Relaxed structures from a DFT study of Al substituting for Ni at the Σ3 (111)[1-10] symmetric tilt grain boundary in CsCl-type NiAl

They can include metastable forms and reference structures, such as a clean host or a free molecule. Learned potentials proposed many of the starting structures, and made any amorphous part.

A slab (64 Al and 64 Ni atoms), relaxed in r2SCAN with the first 20 atoms held:
128
Lattice="8.0999 0 0 4.05 7.0148 0 0 0 38.69" pbc="T T F"
Al 3.035 1.76 18.097
Al 7.085 1.76 18.097
Al 5.06 5.267 18.097
Al 9.11 5.267 18.097
Ni 5.06 2.929 18.69
Ni 9.11 2.929 18.69
Ni 7.085 6.436 18.69
Ni 11.135 6.436 18.69
Al 1.01 0.59 19.867
Al 5.06 0.59 19.867
Al 3.035 4.098 19.867
Al 7.085 4.098 19.867
Ni 5.06 2.929 21.057
Ni 9.11 2.929 21.057
Ni 7.085 6.436 21.057
Ni 11.135 6.436 21.057
Al 3.035 1.76 21.625
Al 7.085 1.76 21.625
Al 5.06 5.267 21.625
Al 9.11 5.267 21.625
Al 5.068 2.928 6.523
Al 9.118 2.928 6.523
Al 7.093 6.435 6.523
Al 11.143 6.435 6.523
Ni 1.018 0.586 7.367
Ni 5.068 0.586 7.367
Ni 3.043 4.094 7.367
Ni 7.093 4.094 7.367
Al 3.043 1.756 8.04
Al 7.093 1.756 8.04
Al 5.068 5.263 8.04
Al 9.118 5.263 8.04
Ni 5.067 2.924 8.956
Ni 9.118 2.924 8.956
Ni 7.093 6.432 8.956
Ni 11.142 6.432 8.956
Al 1.017 0.587 9.781
Al 5.067 0.587 9.781
Al 3.042 4.095 9.781
Al 7.092 4.095 9.781
Ni 3.042 1.757 10.591
Ni 7.092 1.757 10.591
Ni 5.067 5.265 10.591
Ni 9.117 5.265 10.591
Al 5.066 2.926 11.422
Al 9.116 2.926 11.422
Al 7.091 6.433 11.422
Al 11.141 6.433 11.422
Ni 1.016 0.591 12.27
Ni 5.066 0.591 12.27
Ni 3.041 4.098 12.27
Ni 7.091 4.098 12.27
Al 3.04 1.758 13.083
Al 7.09 1.758 13.083
Al 5.065 5.266 13.083
Al 9.115 5.266 13.083
Ni 5.064 2.926 13.886
Ni 9.114 2.926 13.886
Ni 7.089 6.434 13.886
Ni 11.139 6.434 13.886
Al 1.013 0.589 14.75
Al 5.063 0.589 14.75
Al 3.038 4.096 14.75
Al 7.088 4.096 14.75
Ni 3.037 1.758 15.568
Ni 7.087 1.758 15.568
Ni 5.062 5.265 15.568
Ni 9.112 5.265 15.568
Al 5.062 2.927 16.341
Al 9.112 2.927 16.341
Al 7.087 6.435 16.341
Al 11.137 6.435 16.341
Ni 1.011 0.591 17.282
Ni 5.061 0.591 17.281
Ni 3.036 4.098 17.281
Ni 7.086 4.098 17.281
Ni 1.01 0.59 22.461
Ni 5.059 0.59 22.461
Ni 3.035 4.097 22.462
Ni 7.085 4.097 22.461
Al 5.059 2.927 23.397
Al 9.109 2.927 23.397
Al 7.084 6.434 23.397
Al 11.134 6.434 23.397
Ni 3.034 1.757 24.156
Ni 7.084 1.757 24.156
Ni 5.059 5.264 24.156
Ni 9.109 5.264 24.156
Al 1.008 0.587 24.991
Al 5.058 0.587 24.991
Al 3.033 4.095 24.991
Al 7.084 4.095 24.991
Ni 5.058 2.926 25.844
Ni 9.108 2.926 25.845
Ni 7.083 6.434 25.845
Ni 11.133 6.434 25.845
Al 3.032 1.756 26.653
Al 7.082 1.756 26.653
Al 5.057 5.263 26.653
Al 9.107 5.263 26.654
Ni 1.007 0.587 27.468
Ni 5.057 0.587 27.467
Ni 3.032 4.094 27.467
Ni 7.082 4.094 27.467
Al 5.056 2.926 28.33
Al 9.107 2.926 28.331
Al 7.082 6.433 28.331
Al 11.131 6.433 28.331
Ni 3.031 1.756 29.136
Ni 7.082 1.756 29.136
Ni 5.056 5.264 29.136
Ni 9.106 5.263 29.137
Al 1.006 0.587 29.916
Al 5.056 0.587 29.916
Al 3.031 4.095 29.916
Al 7.081 4.095 29.916
Ni 5.056 2.925 30.855
Ni 9.106 2.924 30.857
Ni 7.08 6.432 30.857
Ni 11.131 6.432 30.857
Al 3.031 1.756 31.673
Al 7.081 1.756 31.673
Al 5.056 5.263 31.673
Al 9.106 5.263 31.674
Ni 1.006 0.586 32.182
Ni 5.056 0.587 32.184
Ni 3.031 4.094 32.184
Ni 7.08 4.094 32.183
